Relaxed structures: Fm-3m SrO(100) on C2/m Sc2Si2O7(110)

7 cells of SrO(100) on 4 of Sc2Si2O7(110), with [001] along [1-10]; the film is strained by +4.2% and +2.8% in the plane and −1.5% along its normal. The learned potential PET-MAD placed the film on the substrate, for up to three pairs of terminations. DFT then relaxed up to 6 Å on each side of the interface, with the rest of the substrate held and the rest of the film rigid, and the same atoms of each slab alone.

The interface (161 O, 32 Sc, 32 Si and 49 Sr atoms), relaxed in r2SCAN+rVV10:
274
Lattice="-0.7165 5.3045 0 -18.724 0 0 0 0 50.4" pbc="T T F"
O -14.44 2.594 6.844
O -9.759 2.594 6.844
O -5.078 2.594 6.844
O -0.397 2.594 6.844
O -16.097 0.288 7.08
O -11.416 0.288 7.08
O -6.735 0.288 7.08
O -2.054 0.288 7.08
Sc -17.697 3.838 7.516
Sc -13.016 3.838 7.516
Sc -8.335 3.838 7.516
Sc -3.654 3.838 7.516
Si -15.34 1.568 7.726
Si -10.659 1.568 7.726
Si -5.978 1.568 7.726
Si -1.297 1.568 7.726
O -16.446 2.558 8.493
O -11.765 2.558 8.493
O -7.084 2.558 8.493
O -2.403 2.558 8.493
O -14.374 1.012 8.927
O -9.693 1.012 8.927
O -5.012 1.012 8.927
O -0.331 1.012 8.927
O -18.337 4.141 9.38
O -13.656 4.141 9.38
O -8.975 4.141 9.38
O -4.294 4.141 9.38
Si -18.51 0.021 10.071
Si -13.829 0.021 10.071
Si -9.148 0.021 10.071
Si -4.467 0.021 10.071
Sc -16.928 2.886 10.51
Sc -12.247 2.886 10.51
Sc -7.566 2.886 10.51
Sc -2.885 2.886 10.51
O -15.808 4.656 10.853
O -11.127 4.656 10.853
O -6.446 4.656 10.853
O -1.765 4.656 10.853
O -17.593 0.978 11.022
O -12.912 0.978 11.022
O -8.231 0.978 11.022
O -3.55 0.978 11.022
O -15.531 2.13 12.003
O -10.85 2.13 12.003
O -6.169 2.13 12.003
O -1.488 2.13 12.003
O -18.064 3.803 12.004
O -13.383 3.803 12.004
O -8.702 3.803 12.004
O -4.021 3.803 12.004
Sc -16.193 0.199 12.434
Sc -11.512 0.199 12.434
Sc -6.831 0.199 12.434
Sc -2.15 0.199 12.434
Si -14.602 3.158 12.867
Si -9.921 3.158 12.867
Si -5.24 3.158 12.867
Si -0.559 3.158 12.867
O -15.531 4.277 13.608
O -10.85 4.277 13.608
O -6.169 4.277 13.608
O -1.488 4.277 13.608
O -18.533 2.305 14.008
O -13.852 2.305 14.008
O -9.171 2.305 14.008
O -4.49 2.305 14.008
O -16.855 0.332 14.408
O -12.174 0.332 14.408
O -7.492 0.332 14.408
O -2.812 0.332 14.408
Si -17.783 1.452 15.149
Si -13.102 1.452 15.149
Si -8.421 1.452 15.149
Si -3.74 1.452 15.149
Sc -16.193 4.41 15.582
Sc -11.512 4.41 15.582
Sc -6.831 4.41 15.582
Sc -2.15 4.41 15.582
O -14.321 0.806 16.013
O -9.64 0.806 16.013
O -4.959 0.806 16.013
O -0.278 0.806 16.013
O -16.855 2.479 16.014
O -12.174 2.479 16.014
O -7.492 2.479 16.014
O -2.812 2.479 16.014
O -14.814 3.63 17.091
O -10.133 3.63 17.091
O -5.452 3.63 17.091
O -0.771 3.63 17.091
O -17.348 5.303 17.092
O -12.667 5.303 17.092
O -7.986 5.303 17.092
O -3.305 5.303 17.092
Sc -15.476 1.7 17.522
Sc -10.795 1.7 17.522
Sc -6.114 1.7 17.522
Sc -1.433 1.7 17.522
Si -18.566 4.657 17.955
Si -13.885 4.657 17.955
Si -9.204 4.657 17.955
Si -4.523 4.657 17.955
O -18.779 0.473 18.696
O -14.098 0.473 18.696
O -9.417 0.473 18.696
O -4.736 0.473 18.696
O -17.817 3.804 19.096
O -13.136 3.804 19.096
O -8.455 3.804 19.096
O -3.774 3.804 19.096
O -16.138 1.832 19.496
O -11.457 1.832 19.496
O -6.776 1.832 19.496
O -2.095 1.832 19.496
Si -17.067 2.951 20.237
Si -12.386 2.951 20.237
Si -7.705 2.951 20.237
Si -3.024 2.951 20.237
Sc -14.76 0.605 20.67
Sc -10.079 0.605 20.67
Sc -5.397 0.605 20.67
Sc -0.717 0.605 20.67
O -18.288 2.315 21.103
O -13.611 2.314 21.093
O -8.904 2.28 21.081
O -4.232 2.304 21.11
O -16.134 3.978 21.1
O -11.459 3.969 21.105
O -6.768 3.952 21.117
O -2.085 3.967 21.103
O -9.408 5.125 22.022
O -4.732 5.133 22.088
O -18.787 5.178 22.137
O -15.884 1.504 22.237
O -11.209 1.491 22.193
O -14.098 5.188 22.163
O -6.495 1.423 22.275
O -1.839 1.466 22.275
Sc -9.999 3.187 22.545
Sc -14.708 3.239 22.593
Sc -5.363 3.195 22.611
Sc -0.689 3.23 22.605
Si -7.791 0.759 23.011
Si -3.126 0.817 23.041
Si -17.168 0.901 23.038
Si -12.468 0.915 23.053
O -8.668 1.898 23.751
O -4.02 1.942 23.804
O -18.032 2.071 23.775
O -13.338 2.083 23.787
O -8.015 4.912 24.054
O -11.786 0.002 24.215
O -3.311 5.084 24.167
O -17.314 5.267 24.218
O -10.721 3.261 24.452
O -5.915 3.442 24.616
O -1.191 3.568 24.617
O -15.154 3.743 24.571
Si -11.522 4.481 25.172
Si -7.108 4.369 25.266
Si -2.327 4.536 25.311
Si -16.258 4.721 25.29
Sc -9.512 2.095 25.7
O -9.673 0.113 25.824
Sc -4.796 2.211 25.77
Sc -18.71 2.416 25.766
Sc -13.999 2.624 25.82
O -5.667 0.321 26
O -0.814 0.481 25.994
O -14.732 0.645 25.985
O -7.936 3.322 26.196
O -3.201 3.506 26.222
O -17.119 3.69 26.209
O -12.38 3.789 26.346
O -9.928 1.984 27.762
O -14.312 2.886 27.822
O -5.115 2.3 27.885
O -18.986 2.598 27.875
Sr -10.373 4.353 28.096
Sr -13.839 0.499 28.228
Sr -5.547 4.856 28.243
Sr -18.63 0.024 28.265
Sr -7.578 1.944 28.344
Sr -2.677 2.452 28.403
Sr -16.567 2.959 28.459
O -2.419 0.001 28.668
O -16.172 0.329 28.686
O -8.075 4.836 28.689
O -13.179 0.878 30.773
Sr -10.551 1.421 30.777
Sr -13.568 3.517 30.841
O -11.028 4.041 30.766
O -7.92 1.861 30.943
O -18.515 0.147 30.963
Sr -15.948 0.492 30.99
Sr -5.305 2.131 30.967
O -2.713 2.516 30.966
Sr -18.886 2.804 30.999
O -16.258 3.155 30.979
Sr -8.239 4.443 30.953
O -5.664 4.748 30.957
Sr -3.097 5.12 30.973
Sr -18.468 0.201 33.45
O -15.845 0.58 33.45
Sr -13.221 0.959 33.45
O -10.597 1.338 33.45
Sr -7.974 1.717 33.45
O -5.35 2.096 33.45
Sr -2.726 2.474 33.45
O -18.827 2.853 33.45
Sr -16.203 3.232 33.45
O -13.579 3.611 33.45
Sr -10.956 3.99 33.45
O -8.332 4.369 33.45
Sr -5.708 4.748 33.45
O -3.085 5.127 33.45
O -18.468 0.201 35.985
Sr -15.845 0.58 35.985
O -13.221 0.959 35.985
Sr -10.597 1.338 35.985
O -7.974 1.717 35.985
Sr -5.35 2.096 35.985
O -2.726 2.474 35.985
Sr -18.827 2.853 35.985
O -16.203 3.232 35.985
Sr -13.579 3.611 35.985
O -10.956 3.99 35.985
Sr -8.332 4.369 35.985
O -5.708 4.748 35.985
Sr -3.085 5.127 35.985
Sr -18.468 0.201 38.52
O -15.845 0.58 38.52
Sr -13.221 0.959 38.52
O -10.597 1.338 38.52
Sr -7.974 1.717 38.52
O -5.35 2.096 38.52
Sr -2.726 2.474 38.52
O -18.827 2.853 38.52
Sr -16.203 3.232 38.52
O -13.579 3.611 38.52
Sr -10.956 3.99 38.52
O -8.332 4.369 38.52
Sr -5.708 4.748 38.52
O -3.085 5.127 38.52
O -18.473 0.197 41.065
Sr -15.842 0.584 41.059
O -13.226 0.955 41.065
Sr -10.595 1.341 41.059
O -7.978 1.712 41.065
Sr -5.348 2.099 41.059
O -2.731 2.47 41.065
Sr -18.824 2.857 41.059
O -16.207 3.228 41.065
Sr -13.577 3.615 41.059
O -10.96 3.986 41.065
Sr -8.329 4.372 41.059
O -5.713 4.744 41.065
Sr -3.082 5.13 41.059
O -15.846 0.568 43.502
O -10.598 1.325 43.502
O -5.351 2.083 43.502
O -18.828 2.841 43.502
O -13.58 3.599 43.502
O -8.333 4.356 43.502
O -3.085 5.114 43.502
Sr -18.47 0.201 43.555
Sr -13.223 0.959 43.555
Sr -7.975 1.717 43.555
Sr -2.728 2.474 43.555
Sr -16.205 3.232 43.555
Sr -10.957 3.99 43.555
Sr -5.71 4.748 43.555

The strained slab of Fm-3m SrO(100) alone (49 O and 49 Sr atoms), relaxed in r2SCAN+rVV10:
98
Lattice="-0.7165 5.3045 0 -18.724 0 0 0 0 28.8" pbc="T T F"
Sr -18.464 0.204 6.844
Sr -13.217 0.965 6.844
Sr -7.97 1.723 6.844
Sr -2.722 2.477 6.844
Sr -16.199 3.237 6.845
Sr -10.951 3.995 6.845
Sr -5.704 4.753 6.845
O -15.839 0.571 6.893
O -10.592 1.329 6.893
O -5.344 2.088 6.893
O -18.821 2.848 6.893
O -13.573 3.6 6.893
O -8.326 4.359 6.893
O -3.079 5.122 6.893
O -18.463 0.202 9.313
Sr -15.84 0.582 9.337
O -13.216 0.959 9.313
Sr -10.592 1.34 9.337
O -7.969 1.717 9.313
Sr -5.345 2.098 9.336
O -2.721 2.475 9.313
Sr -18.822 2.855 9.336
O -16.198 3.233 9.313
Sr -13.574 3.614 9.336
O -10.951 3.99 9.313
Sr -8.327 4.372 9.336
O -5.703 4.749 9.313
Sr -3.08 5.128 9.336
Sr -18.463 0.203 11.867
O -15.839 0.582 11.867
Sr -13.215 0.961 11.867
O -10.592 1.339 11.867
Sr -7.968 1.718 11.867
O -5.344 2.097 11.867
Sr -2.721 2.476 11.867
O -18.821 2.855 11.867
Sr -16.197 3.234 11.867
O -13.574 3.613 11.867
Sr -10.95 3.992 11.867
O -8.326 4.371 11.867
Sr -5.703 4.75 11.867
O -3.079 5.128 11.867
O -18.463 0.203 14.402
Sr -15.839 0.582 14.402
O -13.215 0.961 14.402
Sr -10.592 1.339 14.402
O -7.968 1.718 14.402
Sr -5.344 2.097 14.402
O -2.721 2.476 14.402
Sr -18.821 2.855 14.402
O -16.197 3.234 14.402
Sr -13.574 3.613 14.402
O -10.95 3.992 14.402
Sr -8.326 4.371 14.402
O -5.703 4.75 14.402
Sr -3.079 5.128 14.402
Sr -18.463 0.203 16.937
O -15.839 0.582 16.937
Sr -13.215 0.961 16.937
O -10.592 1.339 16.937
Sr -7.968 1.718 16.937
O -5.344 2.097 16.937
Sr -2.721 2.476 16.937
O -18.821 2.855 16.937
Sr -16.197 3.234 16.937
O -13.574 3.613 16.937
Sr -10.95 3.992 16.937
O -8.326 4.371 16.937
Sr -5.703 4.75 16.937
O -3.079 5.128 16.937
O -18.467 0.199 19.482
Sr -15.837 0.585 19.476
O -13.22 0.956 19.482
Sr -10.589 1.343 19.476
O -7.973 1.714 19.482
Sr -5.342 2.101 19.476
O -2.725 2.472 19.482
Sr -18.819 2.859 19.476
O -16.202 3.23 19.482
Sr -13.571 3.616 19.476
O -10.954 3.987 19.482
Sr -8.324 4.374 19.476
O -5.707 4.745 19.482
Sr -3.077 5.132 19.476
O -15.84 0.569 21.919
O -10.593 1.327 21.919
O -5.345 2.085 21.919
O -18.822 2.843 21.919
O -13.575 3.6 21.919
O -8.327 4.358 21.919
O -3.08 5.116 21.919
Sr -18.465 0.203 21.972
Sr -13.217 0.961 21.972
Sr -7.97 1.718 21.972
Sr -2.723 2.476 21.972
Sr -16.199 3.234 21.972
Sr -10.952 3.992 21.972
Sr -5.704 4.75 21.972
